Relaxed structures: NiGa on InGaAs2(110)

The contact is strained to fit the semiconductor's face, in one or more orientations, and the learned potential PET-MAD chose the terminations. DFT then relaxed each cell, with the semiconductor's middle held.

A periodic cell with two interfaces (As24Ga43In12Ni30), relaxed in r2SCAN:
109
Lattice="0 5.9201 0 -8.3083 0 0 -3.708 -2.9259 39.9552" pbc="T T T"
Ga -8.308 0 1.038
Ga -4.154 0 1.038
As -6.231 1.363 1.038
As -2.077 1.363 1.038
In -6.231 2.96 3.116
In -2.077 2.96 3.116
As -8.308 4.557 3.116
As -4.154 4.557 3.116
Ga -8.308 0 5.193
Ga -4.154 0 5.193
As -6.231 1.363 5.193
As -2.077 1.363 5.193
In -6.235 2.964 7.269
In -2.074 2.964 7.268
As -4.155 4.549 7.284
As -8.309 4.561 7.265
As -6.232 1.336 9.323
As -2.076 1.336 9.323
Ga -8.308 -0.03 9.363
Ga -4.154 0.013 9.362
As -8.306 4.389 11.336
In -6.121 2.819 11.468
In -2.183 2.819 11.468
As -4.151 4.781 11.589
Ga -8.303 -0.857 13.732
Ga -5.478 -0.877 13.911
Ga -2.821 -0.874 13.912
Ga -5.537 2.006 13.894
Ga -2.762 2.005 13.894
Ga -8.303 2.036 14.04
Ni -9.681 0.475 15.293
Ni -6.923 0.476 15.291
Ni -4.146 3.539 15.331
Ni -9.667 3.632 15.287
Ni -6.94 3.631 15.284
Ni -4.15 0.605 15.364
Ga -8.3 2.062 16.735
Ga -5.579 2.07 16.699
Ga -2.722 2.07 16.7
Ga -8.302 -0.906 16.782
Ga -5.521 -0.912 16.791
Ga -2.779 -0.913 16.79
Ni -4.15 0.63 18.142
Ni -9.691 0.591 18.168
Ni -6.916 0.59 18.178
Ni -9.684 3.523 18.189
Ni -6.922 3.524 18.197
Ni -4.151 3.478 18.162
Ga -8.305 -0.898 19.612
Ga -5.521 -0.898 19.6
Ga -2.779 -0.898 19.597
Ga -8.306 2.046 19.63
Ga -5.537 2.048 19.632
Ga -2.76 2.049 19.629
Ni -9.694 0.559 21.072
Ni -6.919 0.561 21.076
Ni -4.146 0.554 21.071
Ni -9.694 3.55 21.058
Ni -6.917 3.548 21.063
Ni -4.148 3.554 21.056
Ga -8.307 -0.916 22.512
Ga -5.529 -0.907 22.503
Ga -2.771 -0.912 22.524
Ga -8.311 2.063 22.489
Ga -5.528 2.057 22.5
Ga -2.768 2.06 22.49
Ni -9.689 0.591 23.934
Ni -6.93 0.605 23.912
Ni -4.144 0.607 23.94
Ni -6.91 3.506 23.927
Ni -9.701 3.515 23.956
Ni -4.153 3.506 23.954
Ga -8.323 -0.912 25.328
Ga -5.548 -0.889 25.254
Ga -2.732 -0.899 25.37
Ga -2.773 2.047 25.367
Ga -8.284 2.053 25.362
Ga -5.561 2.041 25.453
Ni -4.149 0.529 26.742
Ni -4.171 3.588 26.726
Ni -6.946 0.503 26.791
Ni -9.677 0.655 26.842
Ni -9.685 3.436 26.845
Ni -6.908 3.6 26.793
As -5.472 -0.91 28.126
As -8.376 -0.944 28.178
Ga -2.99 2.092 28.202
Ga -2.762 -0.966 28.263
Ga -8.169 2.086 28.251
In -10.132 -0.119 30.641
In -5.764 0.145 30.608
As -3.679 1.752 30.611
As -7.998 1.529 30.663
As -5.786 -1.542 32.639
As -9.93 -1.609 32.743
Ga -7.852 2.984 32.664
Ga -3.707 3.025 32.709
In -9.939 0.034 34.763
In -5.785 0.034 34.763
As -7.862 1.632 34.763
As -3.708 1.632 34.763
As -9.939 -1.563 36.84
As -5.785 -1.563 36.84
Ga -7.862 2.994 36.84
Ga -3.708 2.994 36.84
In -9.939 0.034 38.917
In -5.785 0.034 38.917
As -7.862 1.632 38.917
As -3.708 1.632 38.917

A periodic cell with two interfaces (As26Ga42In12Ni26), relaxed in r2SCAN:
106
Lattice="4.1541 5.9201 0 -4.1541 5.9201 0 -1.903 2.9108 40.358" pbc="T T T"
Ga 0 5.92 1.038
As -2.077 7.283 1.038
As 2.077 7.283 1.038
Ga 0 11.84 1.038
As 0 4.557 3.116
In -2.077 8.88 3.116
In 2.077 8.88 3.116
As 0 10.477 3.116
Ga 0 5.92 5.193
As -2.077 7.283 5.193
As 2.077 7.283 5.193
Ga 0 11.84 5.193
As -0.009 4.558 7.259
In -2.088 8.877 7.276
In 2.066 8.877 7.276
As -0.009 10.478 7.259
Ga -0.004 5.917 9.326
As -2.081 7.263 9.335
As 2.073 7.263 9.335
Ga -0.004 11.837 9.326
As -0.048 4.565 11.372
In -2.142 8.862 11.398
In 2.012 8.862 11.398
As -0.048 10.485 11.372
Ga -3.619 5.302 13.674
Ga 0.535 5.302 13.674
As -2.926 7.705 13.653
As 1.228 7.705 13.653
Ga -1.11 1.792 15.259
Ni 0.703 3.469 15.307
Ga -1.402 4.896 15.278
Ga -1.111 7.713 15.259
Ni 0.703 9.389 15.307
Ga -1.402 10.816 15.278
Ni -1.233 3.358 17.221
Ga -3.345 4.91 17.235
Ga 0.809 4.91 17.235
Ni -1.234 9.279 17.221
Ni -1.262 6.394 17.319
Ga -3.307 7.844 17.255
Ga 0.847 7.844 17.255
Ni -1.262 12.314 17.319
Ni -3.345 6.345 19.223
Ni 0.809 6.345 19.223
Ga -1.244 1.957 19.275
Ga -1.258 4.852 19.254
Ga -1.244 7.877 19.275
Ni -3.321 9.337 19.299
Ni 0.833 9.337 19.299
Ga -1.258 10.772 19.254
Ni -1.25 6.367 21.235
Ni -1.25 12.287 21.236
Ni -1.254 3.396 21.313
Ga -3.329 4.898 21.26
Ga 0.825 4.898 21.26
Ga -3.33 7.828 21.259
Ga 0.824 7.828 21.259
Ni -1.254 9.316 21.313
Ni -3.331 9.324 23.244
Ni 0.823 9.324 23.244
Ga -1.246 1.906 23.287
Ga -1.245 4.896 23.259
Ni -3.307 6.359 23.271
Ni 0.848 6.359 23.271
Ga -1.246 7.826 23.287
Ga -1.245 10.816 23.259
Ni -1.267 3.435 25.263
Ga -3.323 4.892 25.299
Ga 0.831 4.892 25.299
Ni -1.261 6.329 25.253
Ga -3.352 7.826 25.25
Ga 0.802 7.826 25.25
Ni -1.267 9.355 25.263
Ni -1.261 12.248 25.254
Ga -1.239 4.901 27.241
Ga -1.34 7.83 27.229
Ga 2.814 7.831 27.229
Ga -1.238 10.821 27.241
Ni -3.442 9.184 27.278
Ni 0.712 9.183 27.279
Ni -3.435 6.519 27.409
Ni 0.719 6.519 27.409
As -3.048 4.827 29.088
As -3.047 10.747 29.088
Ga -3.505 8.021 29.377
Ga 0.649 8.021 29.377
In -0.934 5.223 30.82
As -1.488 7.843 30.84
In -0.933 11.144 30.821
As -1.488 13.764 30.84
Ga -1.784 2.914 33.12
Ga -1.784 8.834 33.12
As -3.905 10.237 33.056
As 0.249 10.237 33.056
In -3.98 5.871 35.165
In 0.174 5.871 35.165
As -1.903 7.468 35.165
As -1.903 13.388 35.165
Ga -1.903 2.911 37.242
Ga -1.903 8.831 37.242
As -3.98 10.194 37.242
As 0.174 10.194 37.242
In -3.98 5.871 39.319
In 0.174 5.871 39.319
As -1.903 7.468 39.319
As -1.903 13.388 39.319

A periodic cell with two interfaces (As52Ga72In28Ni53), relaxed in r2SCAN:
205
Lattice="8.3083 0 0 0 11.8402 0 1.9022 -0.131 39.6539" pbc="T T T"
Ga 4.154 0 1.038
Ga 8.308 0 1.038
As 2.077 1.363 1.038
As 6.231 1.363 1.038
Ga 4.154 5.92 1.038
Ga 8.308 5.92 1.038
As 2.077 7.283 1.038
As 6.231 7.283 1.038
In 2.077 2.96 3.116
In 6.231 2.96 3.116
As 4.154 4.557 3.116
As 8.308 4.557 3.116
In 2.077 8.88 3.116
In 6.231 8.88 3.116
As 4.154 10.478 3.116
As 8.308 10.478 3.116
Ga 4.154 0 5.193
Ga 8.308 0 5.193
As 2.077 1.363 5.193
As 6.231 1.363 5.193
Ga 4.154 5.92 5.193
Ga 8.308 5.92 5.193
As 2.077 7.283 5.193
As 6.231 7.283 5.193
As 4.178 4.497 7.223
As 8.341 4.516 7.235
In 6.202 8.935 7.236
In 2.103 2.905 7.325
In 6.277 2.93 7.29
In 2.026 8.912 7.251
As 4.115 10.494 7.262
As 8.284 10.514 7.289
Ga 4.052 5.885 9.239
As 1.977 7.223 9.238
As 6.134 7.271 9.239
Ga 8.162 5.855 9.294
As 2.171 1.307 9.442
As 6.341 1.333 9.38
Ga 4.315 11.774 9.381
Ga 8.444 11.758 9.457
As 7.602 4.694 11.449
As 3.585 4.771 11.39
As 8.796 10.34 11.519
As 4.73 10.535 11.511
In 5.794 2.586 11.622
In 1.779 2.796 11.563
In 2.386 8.315 11.556
In 6.646 8.335 11.551
Ni 2.843 10.492 12.921
Ni 6.847 10.52 12.935
Ni 4.961 0.461 13.082
Ni 5.095 4.593 13.138
Ni 3.046 6.315 13.101
Ni 7.192 6.31 13.112
Ni 0.896 4.576 13.154
Ga 2.847 0.712 14.182
Ga 7.066 0.679 14.235
Ga 0.739 10.494 14.158
Ga 0.876 2.488 14.304
Ga 0.946 6.646 14.287
Ga 5.101 6.618 14.331
Ga 2.992 8.437 14.305
Ga 7.128 8.435 14.3
Ga 4.961 2.486 14.355
Ga 4.918 10.331 14.422
Ga 2.984 4.392 14.45
Ga 7.144 4.378 14.457
Ni 2.739 10.473 15.589
Ni 0.825 0.564 15.729
Ni 7.095 10.436 15.665
Ni 4.982 0.531 15.813
Ni 5.073 4.448 15.778
Ni 0.912 4.529 15.8
Ni 2.996 6.516 15.812
Ni 7.19 6.505 15.813
Ni 0.875 8.536 15.815
Ni 2.9 2.477 15.928
Ni 7.14 2.459 15.895
Ni 5.057 8.443 15.909
Ga 2.926 0.482 17.25
Ga 5.056 6.449 17.236
Ga 0.915 6.521 17.229
Ga 2.95 8.542 17.226
Ga 7.134 8.5 17.242
Ga 7.095 0.489 17.264
Ga 0.861 2.524 17.277
Ga 5.022 2.494 17.253
Ga 2.96 4.527 17.258
Ga 7.122 4.503 17.256
Ga 5.022 10.442 17.265
Ga 0.872 10.483 17.264
Ni 5.029 4.481 18.636
Ni 5.025 0.538 18.716
Ni 2.927 2.533 18.705
Ni 7.09 2.513 18.723
Ni 9.17 4.55 18.678
Ni 2.961 6.52 18.68
Ni 7.128 6.491 18.65
Ni 0.904 8.491 18.709
Ni 5.04 8.457 18.695
Ni 9.194 0.575 18.778
Ni 2.991 10.446 18.806
Ni 7.156 10.403 18.754
Ga 2.927 4.537 20.139
Ga 7.111 0.512 20.197
Ga 2.992 0.576 20.212
Ga 4.992 2.537 20.174
Ga 9.163 2.602 20.174
Ga 7.057 4.535 20.151
Ga 5.029 6.417 20.153
Ga 9.161 6.485 20.172
Ga 7.143 8.42 20.186
Ga 2.977 8.471 20.183
Ga 5.101 10.428 20.188
Ga 9.229 10.436 20.197
Ni 7.046 2.501 21.538
Ni 5.084 8.381 21.545
Ni 9.2 0.605 21.6
Ni 2.93 2.558 21.582
Ni 2.941 6.495 21.602
Ni 9.203 8.433 21.61
Ni 5.103 0.55 21.704
Ni 4.96 4.473 21.721
Ni 9.049 4.599 21.686
Ni 7.025 6.458 21.706
Ni 7.181 10.374 21.715
Ni 3.107 10.498 21.689
Ga 9.061 2.574 23.013
Ga 2.818 4.52 22.978
Ga 3.071 8.469 23.013
Ga 9.321 10.442 22.964
Ga 6.973 4.365 23.066
Ga 5.175 10.272 23.064
Ga 7.192 0.64 23.193
Ga 3.066 0.704 23.199
Ga 5.002 2.505 23.18
Ga 4.938 6.546 23.209
Ga 9.063 6.601 23.221
Ga 7.129 8.407 23.185
Ni 5.198 0.343 24.397
Ni 9.323 0.557 24.354
Ni 6.929 6.259 24.418
Ni 2.807 6.471 24.379
Ni 8.987 4.584 24.49
Ni 3.141 10.507 24.451
Ni 2.539 2.759 24.583
Ni 4.663 4.544 24.593
Ni 1.278 8.682 24.563
Ni 7.466 10.465 24.566
In 8.487 2.425 25.945
As 2.597 4.731 25.921
In 3.642 8.356 25.943
As 9.536 10.656 25.899
In 4.747 2.323 25.998
As 6.641 4.58 26.047
In 7.387 8.249 25.999
As 5.493 10.501 26.032
As 3.86 1.237 28.228
As 7.993 1.211 28.221
Ga 2.088 5.755 28.21
As 4.136 7.14 28.222
As 8.27 7.161 28.231
Ga 1.735 11.67 28.201
Ga 6.251 5.736 28.257
Ga 5.877 11.651 28.252
In 3.95 2.832 30.301
In 8.112 2.825 30.289
As 1.883 4.426 30.299
As 6.041 4.41 30.331
In 4.011 8.746 30.292
In 8.173 8.753 30.304
As 1.932 10.347 30.296
As 6.082 10.33 30.33
As 3.991 1.232 32.38
As 8.149 1.232 32.376
Ga 1.892 5.789 32.383
Ga 6.048 5.79 32.39
As 3.969 7.151 32.377
As 8.128 7.152 32.381
Ga 1.918 11.71 32.382
Ga 6.07 11.711 32.389
In 3.979 2.829 34.461
In 8.133 2.829 34.461
As 1.902 4.426 34.461
As 6.056 4.426 34.461
In 3.979 8.749 34.461
In 8.133 8.749 34.461
As 1.902 10.346 34.461
As 6.056 10.346 34.461
As 3.979 1.232 36.538
As 8.133 1.232 36.538
Ga 1.902 5.789 36.538
Ga 6.056 5.789 36.538
As 3.979 7.152 36.538
As 8.133 7.152 36.538
Ga 1.902 11.709 36.538
Ga 6.056 11.709 36.538
In 3.979 2.829 38.615
In 8.133 2.829 38.615
As 1.902 4.426 38.615
As 6.056 4.426 38.615
In 3.979 8.749 38.615
In 8.133 8.749 38.615
As 1.902 10.346 38.615
As 6.056 10.346 38.615

A periodic cell with two interfaces (As39Ga60In21Ni39), relaxed in r2SCAN:
159
Lattice="4.1541 5.9201 0 -8.3083 5.9201 0 -0.5791 3.5203 41.369" pbc="T T T"
Ga -4.154 5.92 1.038
Ga 0 5.92 1.038
As -6.231 7.283 1.038
As -2.077 7.283 1.038
As 2.077 7.283 1.038
Ga -4.154 11.84 1.038
In -2.077 2.96 3.116
As -4.154 4.557 3.116
As 0 4.557 3.116
In -6.231 8.88 3.116
In -2.077 8.88 3.116
As -4.154 10.477 3.116
Ga -4.154 5.92 5.193
Ga 0 5.92 5.193
As -6.231 7.283 5.193
As -2.077 7.283 5.193
As 2.077 7.283 5.193
Ga -4.154 11.84 5.193
In -2.094 2.997 7.249
As -4.158 10.462 7.237
As -4.169 4.59 7.296
As 0 4.558 7.259
In -6.238 8.864 7.296
In -2.074 8.889 7.258
Ga -0.04 5.959 9.303
As 2.077 7.239 9.253
As -2.093 7.316 9.337
Ga -4.167 11.821 9.292
Ga -4.146 5.929 9.412
As -6.25 7.275 9.397
In -2.048 2.71 11.427
As -0.113 4.715 11.436
In -2.05 8.911 11.418
As -4.166 10.46 11.351
As -4.055 4.55 11.508
In -6.358 8.823 11.513
Ga -4.139 11.793 13.45
Ni -0.503 6.03 13.557
Ga -2.64 7.55 13.625
Ga 1.51 4.763 13.715
Ni -3.498 5.204 13.728
Ga -5.427 6.691 13.668
Ga 0.064 8.538 13.747
Ni -4.882 9.096 13.742
Ni 2.178 7.338 13.774
Ga -1.254 3.726 13.886
Ni -7.41 8.117 13.875
Ga -3.326 9.613 15.523
Ga -4.85 4.675 15.617
Ga -1.94 5.677 15.603
Ni -6.884 6.104 15.595
Ni -5.347 11.178 15.566
Ga -0.591 1.767 15.737
Ga 0.789 6.642 15.665
Ni -3.972 7.164 15.663
Ni -2.802 3.249 15.754
Ni 0.232 4.167 15.762
Ni -1.288 8.111 15.766
Ga -6.049 8.639 15.773
Ni -3.321 5.172 17.631
Ga -5.417 6.643 17.631
Ni -2.068 10.178 17.605
Ga -4.098 11.585 17.642
Ga -1.259 3.721 17.675
Ga 1.56 4.698 17.692
Ni -0.579 6.178 17.658
Ni 2.161 7.179 17.681
Ga -2.657 7.636 17.707
Ni -7.497 8.153 17.706
Ga 0.061 8.649 17.722
Ni -4.684 9.06 17.729
Ga -0.621 10.585 19.611
Ni -2.704 12.087 19.574
Ni 0.131 4.194 19.712
Ga -1.936 5.657 19.683
Ga 0.861 6.641 19.683
Ni -4.032 7.124 19.699
Ga 3.545 7.629 19.699
Ni -1.232 8.085 19.717
Ga -6.121 8.601 19.712
Ni 1.512 9.162 19.659
Ga -3.312 9.586 19.684
Ni -5.428 11.032 19.698
Ni -3.402 5.122 21.601
Ga -5.499 6.585 21.579
Ga -4.043 11.517 21.64
Ga -1.268 3.645 21.7
Ga 1.516 4.594 21.74
Ni -0.447 6.154 21.668
Ga -2.576 7.576 21.693
Ni -7.578 8.05 21.731
Ga 0.216 8.587 21.682
Ni -4.666 9.072 21.706
Ni -1.911 9.97 21.687
Ni 2.22 7.087 21.767
Ga -1.905 5.615 23.518
Ni -4.129 7.028 23.482
Ni -2.711 12.074 23.567
Ni 0.067 4.047 23.731
Ni -0.997 8.044 23.704
Ga -6.124 8.544 23.691
Ga -3.235 9.529 23.708
Ga -0.603 10.53 23.65
Ni -5.301 10.919 23.694
Ga 0.95 6.527 23.826
Ni 1.549 9.059 23.803
Ga -4.781 13.447 23.854
Ga -2.675 7.625 25.375
Ni -3.239 5.187 25.467
Ni -0.685 6.061 25.542
Ga -5.321 6.43 25.538
Ni -7.35 7.883 25.694
Ni -4.728 9.013 25.685
Ga -6.792 10.452 25.709
Ga -3.883 11.322 25.666
Ga -1.258 3.708 25.815
Ga -0.01 8.877 25.775
In 1.436 6.33 27.695
As 3.479 8.13 27.739
In -2.647 6.21 27.802
As -4.588 8.124 27.913
As -0.598 8.019 28.004
In -2.589 12.458 27.962
Ga -0.526 3.477 29.916
As -6.798 10.806 29.907
As -2.599 4.834 29.992
Ga -0.531 9.447 30.005
Ga -4.723 9.476 29.959
As -2.63 10.811 29.971
In -2.644 6.503 32.016
In 1.503 6.47 31.994
As -4.715 8.102 32.029
In -2.632 12.42 32.039
As -4.723 13.985 32.015
As -0.563 8.085 32.06
Ga -0.573 3.517 34.09
As -2.646 4.891 34.092
Ga -4.726 9.446 34.106
Ga -0.567 9.448 34.117
As -6.804 10.807 34.09
As -2.645 10.806 34.103
In -2.656 6.48 36.176
In 1.498 6.48 36.176
As -4.733 8.078 36.176
As -0.579 8.078 36.176
In -2.656 12.4 36.176
As -4.733 13.998 36.176
Ga -0.579 3.52 38.253
As -2.656 4.883 38.253
Ga -4.733 9.44 38.253
Ga -0.579 9.44 38.253
As -6.81 10.803 38.253
As -2.656 10.803 38.253
In -2.656 6.48 40.33
In 1.498 6.48 40.33
As -4.733 8.078 40.33
As -0.579 8.078 40.33
In -2.656 12.4 40.33
As -4.733 13.998 40.33
